Relaxed structures from a DFT study of the reaction SiHCl3(g) → SiHCl2* + Cl* (dissociative adsorption) at the two atoms of one dimer (bare Si and bare Si) on otherwise H-covered Si0.75Ge0.25(001)-2×1

They can include metastable forms and reference structures, such as a clean host or a free molecule. Learned potentials proposed many of the starting structures, and made any amorphous part.

A slab (Cl3Ge27H47Si86), relaxed in r2SCAN+rVV10 with the first 64 atoms held:
163
Lattice="15.5313 0 0 0 15.5313 0 0 0 27.5" pbc="T T F"
H 1.941 0.808 6.032
H 5.824 0.808 6.032
H 9.707 0.808 6.032
H 13.59 0.77 6
H 1.941 3.074 6.032
H 5.824 3.074 6.032
H 9.707 3.074 6.032
H 13.59 3.112 6
H 1.941 4.691 6.032
H 5.824 4.691 6.032
H 9.707 4.653 6
H 13.59 4.653 6
H 1.941 6.957 6.032
H 5.824 6.957 6.032
H 9.707 6.995 6
H 13.59 6.995 6
H 1.941 8.536 6
H 5.824 8.574 6.032
H 9.707 8.574 6.032
H 13.59 8.574 6.032
H 5.824 10.84 6.032
H 9.707 10.84 6.032
H 13.59 10.84 6.032
H 1.941 10.878 6
H 1.941 12.457 6.032
H 5.824 12.457 6.032
H 9.707 12.457 6.032
H 13.59 12.457 6.032
H 1.941 14.723 6.032
H 5.824 14.723 6.032
H 9.707 14.723 6.032
H 13.59 14.723 6.032
Si 1.941 1.941 7
Si 5.824 1.941 7
Si 9.707 1.941 7
Ge 13.59 1.941 7
Si 1.941 5.824 7
Si 5.824 5.824 7
Ge 9.707 5.824 7
Ge 13.59 5.824 7
Ge 1.941 9.707 7
Si 5.824 9.707 7
Si 9.707 9.707 7
Si 13.59 9.707 7
Si 1.941 13.59 7
Si 5.824 13.59 7
Si 9.707 13.59 7
Si 13.59 13.59 7
Si 0 1.941 8.373
Ge 3.883 1.941 8.373
Si 7.766 1.941 8.373
Si 11.649 1.941 8.373
Ge 0 5.824 8.373
Si 3.883 5.824 8.373
Si 7.766 5.824 8.373
Si 11.649 5.824 8.373
Si 0 9.707 8.373
Si 3.883 9.707 8.373
Si 7.766 9.707 8.373
Si 11.649 9.707 8.373
Ge 0 13.59 8.373
Ge 3.883 13.59 8.373
Si 7.766 13.59 8.373
Si 11.649 13.59 8.373
Si 7.734 0 9.732
Si 3.902 3.908 9.744
Si 7.711 3.886 9.71
Si 11.7 3.879 9.702
Si 15.505 3.856 9.746
Si 0.003 7.792 9.737
Si 3.905 7.768 9.726
Si 0 11.623 9.735
Si 3.9 11.623 9.737
Si 7.757 11.649 9.709
Si 11.669 11.652 9.704
Ge 11.679 -0.001 9.766
Si 15.502 0.026 9.752
Ge 7.726 7.764 9.771
Ge 11.652 7.767 9.758
Ge 3.911 15.528 9.813
Si 9.674 0 11.042
Si 1.936 3.882 11.02
Ge 9.711 3.881 11.004
Si 1.952 7.769 11.022
Si 1.95 11.639 11.024
Si 9.716 11.663 10.984
Si 1.902 0.006 11.066
Si 9.695 7.776 11.104
Si 13.618 0.008 11.209
Si 13.585 3.84 11.155
Si 5.817 3.891 11.153
Si 5.78 7.765 11.186
Ge 13.624 7.792 11.211
Ge 5.838 11.66 11.187
Ge 13.596 11.658 11.176
Si 5.863 15.51 11.208
Si 1.929 1.957 12.346
Si 1.923 5.822 12.33
Si 1.945 9.704 12.343
Si 9.704 9.755 12.343
Si 1.94 13.58 12.341
Si 9.689 13.581 12.316
Si 9.702 1.927 12.352
Si 9.702 5.822 12.382
Si 13.556 1.94 12.588
Ge 5.794 1.951 12.595
Ge 5.792 5.822 12.615
Ge 13.604 5.775 12.614
Si 13.607 9.735 12.637
Si 5.841 13.607 12.622
Si 13.629 13.612 12.595
Ge 5.841 9.676 12.659
Si 11.521 1.937 13.833
Si 3.725 1.972 13.848
Si 3.714 5.82 13.85
Si 0.123 9.716 13.843
Si 11.556 9.773 13.841
Si 0.124 13.576 13.843
Si 3.774 13.593 13.818
Si 7.895 13.569 13.836
Ge 11.55 13.593 13.835
Ge 7.878 1.918 13.896
Ge 0.078 1.956 13.869
Si 0.138 5.817 13.858
Si 11.543 5.761 13.876
Ge 7.887 5.881 13.936
Si 3.739 9.677 13.866
Si 7.941 9.682 13.895
Si 10.641 7.775 14.618
Ge 3.148 0.002 15.082
Si 10.916 0.017 15.067
Si 10.945 3.845 15.103
Si 0.739 3.911 15.103
Si 3.141 3.895 15.077
Si 3.101 7.749 15.059
Si 0.699 7.771 15.05
Si 0.71 11.647 15.067
Ge 3.158 11.651 15.092
Si 8.481 11.651 15.07
Si 10.887 11.654 15.093
Si 0.704 15.502 15.071
Si 8.514 15.472 15.081
Ge 8.508 3.88 15.192
Si 8.453 7.821 15.257
H 0.163 7.77 16.443
H 11.464 0.014 16.456
H 11.551 3.837 16.465
H 0.202 3.927 16.495
H 3.701 3.896 16.46
H 3.594 7.729 16.464
H 0.166 11.644 16.457
H 3.709 11.674 16.524
H 7.953 11.688 16.466
H 11.439 11.651 16.479
H 7.989 15.447 16.479
H 0.171 15.488 16.465
H 3.703 15.525 16.514
H 7.999 3.85 16.641
H 5.899 9.215 16.569
Cl 5.995 6.697 17.997
Si 5.982 8.731 17.953
Cl 7.659 9.447 18.844
Cl 4.359 9.404 18.982

A slab (Cl3Ge27H47Si86), relaxed in r2SCAN+rVV10 with the first 64 atoms held:
163
Lattice="15.5313 0 0 0 15.5313 0 0 0 27.5" pbc="T T F"
H 1.941 0.808 6.032
H 5.824 0.808 6.032
H 9.707 0.808 6.032
H 13.59 0.77 6
H 1.941 3.074 6.032
H 5.824 3.074 6.032
H 9.707 3.074 6.032
H 13.59 3.112 6
H 1.941 4.691 6.032
H 5.824 4.691 6.032
H 9.707 4.653 6
H 13.59 4.653 6
H 1.941 6.957 6.032
H 5.824 6.957 6.032
H 9.707 6.995 6
H 13.59 6.995 6
H 1.941 8.536 6
H 5.824 8.574 6.032
H 9.707 8.574 6.032
H 13.59 8.574 6.032
H 5.824 10.84 6.032
H 9.707 10.84 6.032
H 13.59 10.84 6.032
H 1.941 10.878 6
H 1.941 12.457 6.032
H 5.824 12.457 6.032
H 9.707 12.457 6.032
H 13.59 12.457 6.032
H 1.941 14.723 6.032
H 5.824 14.723 6.032
H 9.707 14.723 6.032
H 13.59 14.723 6.032
Si 1.941 1.941 7
Si 5.824 1.941 7
Si 9.707 1.941 7
Ge 13.59 1.941 7
Si 1.941 5.824 7
Si 5.824 5.824 7
Ge 9.707 5.824 7
Ge 13.59 5.824 7
Ge 1.941 9.707 7
Si 5.824 9.707 7
Si 9.707 9.707 7
Si 13.59 9.707 7
Si 1.941 13.59 7
Si 5.824 13.59 7
Si 9.707 13.59 7
Si 13.59 13.59 7
Si 0 1.941 8.373
Ge 3.883 1.941 8.373
Si 7.766 1.941 8.373
Si 11.649 1.941 8.373
Ge 0 5.824 8.373
Si 3.883 5.824 8.373
Si 7.766 5.824 8.373
Si 11.649 5.824 8.373
Si 0 9.707 8.373
Si 3.883 9.707 8.373
Si 7.766 9.707 8.373
Si 11.649 9.707 8.373
Ge 0 13.59 8.373
Ge 3.883 13.59 8.373
Si 7.766 13.59 8.373
Si 11.649 13.59 8.373
Si 7.735 0 9.732
Si 3.902 3.909 9.745
Si 7.709 3.885 9.71
Si 11.7 3.88 9.704
Si 15.505 3.857 9.747
Si 0.005 7.792 9.735
Si 3.905 7.768 9.725
Si 0.001 11.623 9.736
Si 3.901 11.623 9.738
Si 7.758 11.648 9.71
Si 11.669 11.651 9.707
Ge 11.679 -0.002 9.766
Si 15.502 0.025 9.752
Ge 7.722 7.764 9.767
Ge 11.654 7.767 9.755
Ge 3.912 15.528 9.813
Si 1.936 3.884 11.022
Ge 9.708 3.876 11.003
Si 1.952 7.769 11.021
Si 1.95 11.639 11.025
Si 9.716 11.659 10.989
Si 9.674 15.527 11.043
Si 1.903 0.006 11.065
Si 9.694 7.774 11.091
Si 13.619 0.008 11.208
Si 13.586 3.844 11.158
Si 5.817 3.893 11.155
Si 5.779 7.766 11.185
Ge 13.627 7.793 11.206
Ge 5.839 11.659 11.188
Ge 13.597 11.656 11.179
Si 5.864 15.51 11.21
Si 1.929 1.957 12.346
Si 1.922 5.825 12.333
Si 1.945 9.702 12.344
Si 9.695 9.744 12.342
Si 1.941 13.581 12.341
Si 9.689 13.579 12.321
Si 9.702 1.924 12.353
Si 9.691 5.822 12.369
Si 13.557 1.94 12.587
Ge 5.795 1.952 12.594
Ge 5.796 5.825 12.616
Ge 13.604 5.783 12.616
Si 13.607 9.728 12.638
Si 5.843 13.606 12.624
Si 13.629 13.613 12.595
Ge 5.846 9.675 12.659
Si 11.524 1.939 13.831
Si 3.726 1.972 13.847
Si 3.716 5.824 13.849
Si 0.126 9.712 13.847
Si 11.55 9.759 13.833
Si 0.124 13.577 13.842
Si 3.775 13.594 13.818
Si 7.895 13.567 13.841
Ge 11.552 13.591 13.838
Ge 7.878 1.919 13.898
Ge 0.078 1.957 13.869
Si 0.139 5.823 13.866
Si 11.529 5.779 13.856
Ge 7.894 5.91 13.937
Si 3.742 9.675 13.862
Si 7.942 9.663 13.903
Si 10.61 7.78 14.642
Ge 3.148 0.002 15.082
Si 10.917 0.018 15.07
Si 0.738 3.911 15.103
Si 3.14 3.896 15.073
Si 10.947 3.858 15.085
Si 0.715 7.773 15.063
Si 3.122 7.752 15.071
Si 0.709 11.647 15.064
Ge 3.157 11.649 15.086
Si 8.483 11.639 15.064
Si 10.888 11.643 15.086
Si 0.704 15.503 15.071
Si 8.515 15.473 15.084
Ge 8.509 3.893 15.178
Si 8.402 7.829 15.343
H 11.561 3.855 16.448
H 11.465 0.018 16.458
H 0.203 3.925 16.497
H 3.698 3.895 16.458
H 3.652 7.741 16.466
H 0.172 7.774 16.454
H 0.167 11.645 16.455
H 11.442 11.631 16.471
H 3.703 11.671 16.521
H 7.965 11.67 16.465
H 7.993 15.449 16.483
H 0.171 15.488 16.465
H 3.703 15.526 16.514
H 8.01 3.862 16.632
Cl 12.259 7.644 17.265
H 9.988 5.879 17.482
Si 10.86 6.636 18.384
Cl 9.793 7.979 19.455
Cl 11.845 5.372 19.626

A slab (Cl3Ge27H47Si86), relaxed in r2SCAN+rVV10 with the first 64 atoms held:
163
Lattice="15.5313 0 0 0 15.5313 0 0 0 27.5" pbc="T T F"
H 1.941 0.808 6.032
H 5.824 0.808 6.032
H 9.707 0.808 6.032
H 13.59 0.77 6
H 1.941 3.074 6.032
H 5.824 3.074 6.032
H 9.707 3.074 6.032
H 13.59 3.112 6
H 1.941 4.691 6.032
H 5.824 4.691 6.032
H 9.707 4.653 6
H 13.59 4.653 6
H 1.941 6.957 6.032
H 5.824 6.957 6.032
H 9.707 6.995 6
H 13.59 6.995 6
H 1.941 8.536 6
H 5.824 8.574 6.032
H 9.707 8.574 6.032
H 13.59 8.574 6.032
H 5.824 10.84 6.032
H 9.707 10.84 6.032
H 13.59 10.84 6.032
H 1.941 10.878 6
H 1.941 12.457 6.032
H 5.824 12.457 6.032
H 9.707 12.457 6.032
H 13.59 12.457 6.032
H 1.941 14.723 6.032
H 5.824 14.723 6.032
H 9.707 14.723 6.032
H 13.59 14.723 6.032
Si 1.941 1.941 7
Si 5.824 1.941 7
Si 9.707 1.941 7
Ge 13.59 1.941 7
Si 1.941 5.824 7
Si 5.824 5.824 7
Ge 9.707 5.824 7
Ge 13.59 5.824 7
Ge 1.941 9.707 7
Si 5.824 9.707 7
Si 9.707 9.707 7
Si 13.59 9.707 7
Si 1.941 13.59 7
Si 5.824 13.59 7
Si 9.707 13.59 7
Si 13.59 13.59 7
Si 0 1.941 8.373
Ge 3.883 1.941 8.373
Si 7.766 1.941 8.373
Si 11.649 1.941 8.373
Ge 0 5.824 8.373
Si 3.883 5.824 8.373
Si 7.766 5.824 8.373
Si 11.649 5.824 8.373
Si 0 9.707 8.373
Si 3.883 9.707 8.373
Si 7.766 9.707 8.373
Si 11.649 9.707 8.373
Ge 0 13.59 8.373
Ge 3.883 13.59 8.373
Si 7.766 13.59 8.373
Si 11.649 13.59 8.373
Si 7.733 0 9.731
Si 3.901 3.909 9.745
Si 7.711 3.886 9.71
Si 11.702 3.88 9.705
Si 15.504 3.857 9.748
Si 0.003 7.791 9.737
Si 3.904 7.767 9.726
Si 0 11.623 9.735
Si 3.9 11.624 9.736
Si 7.759 11.649 9.708
Si 11.671 11.651 9.706
Ge 11.679 -0.002 9.765
Si 15.501 0.025 9.752
Ge 7.725 7.763 9.769
Ge 11.653 7.766 9.758
Ge 3.91 15.528 9.813
Si 1.935 3.886 11.023
Ge 9.711 3.878 11.004
Si 1.951 7.769 11.022
Si 1.95 11.64 11.024
Si 9.717 11.661 10.985
Si 9.672 15.527 11.039
Si 1.902 0.008 11.066
Si 9.694 7.773 11.1
Si 13.619 0.008 11.208
Si 13.586 3.845 11.162
Si 5.817 3.891 11.152
Si 5.779 7.765 11.185
Ge 13.625 7.79 11.212
Ge 5.839 11.663 11.183
Ge 13.598 11.655 11.179
Si 5.863 15.51 11.208
Si 9.699 1.922 12.348
Si 1.927 1.958 12.347
Si 1.92 5.825 12.336
Si 1.945 9.705 12.341
Si 9.7 9.75 12.341
Si 1.94 13.582 12.341
Si 9.689 13.579 12.318
Si 9.699 5.82 12.382
Si 13.556 1.94 12.587
Ge 5.793 1.951 12.592
Ge 5.793 5.821 12.612
Ge 13.603 5.782 12.629
Si 13.609 9.728 12.641
Si 5.841 13.607 12.622
Si 13.629 13.612 12.595
Ge 5.843 9.679 12.651
Si 11.519 1.934 13.825
Si 3.725 1.973 13.847
Si 3.717 5.822 13.847
Si 0.129 9.714 13.847
Si 11.553 9.76 13.841
Si 0.124 13.578 13.842
Si 3.774 13.595 13.817
Si 7.894 13.568 13.838
Ge 11.552 13.592 13.836
Ge 7.876 1.916 13.893
Ge 0.076 1.958 13.871
Si 0.141 5.826 13.877
Si 11.534 5.765 13.886
Ge 7.887 5.885 13.937
Si 3.745 9.68 13.857
Si 7.937 9.678 13.893
Si 10.606 7.774 14.62
Ge 3.148 0.003 15.082
Si 10.915 0.017 15.066
Si 10.942 3.838 15.099
Si 0.739 3.911 15.108
Si 3.141 3.896 15.075
Si 0.732 7.78 15.063
Si 3.135 7.755 15.064
Si 0.711 11.649 15.064
Si 8.481 11.645 15.065
Si 10.886 11.647 15.086
Ge 3.158 11.65 15.085
Si 0.704 15.504 15.072
Si 8.513 15.472 15.081
Ge 8.508 3.877 15.188
Si 8.413 7.827 15.288
H 11.464 0.019 16.455
H 11.554 3.805 16.456
H 0.208 3.921 16.503
H 3.703 3.895 16.458
H 3.665 7.746 16.459
H 0.218 7.799 16.462
H 0.17 11.646 16.455
H 11.436 11.64 16.473
H 3.707 11.67 16.52
H 7.962 11.674 16.464
H 7.99 15.449 16.479
H 0.172 15.488 16.466
H 3.704 15.527 16.514
H 7.994 3.841 16.636
Cl 13.263 6.341 17.346
H 11.292 8.4 17.67
Si 11.716 7.181 18.37
Cl 10.171 5.87 18.46
Cl 12.331 7.648 20.245
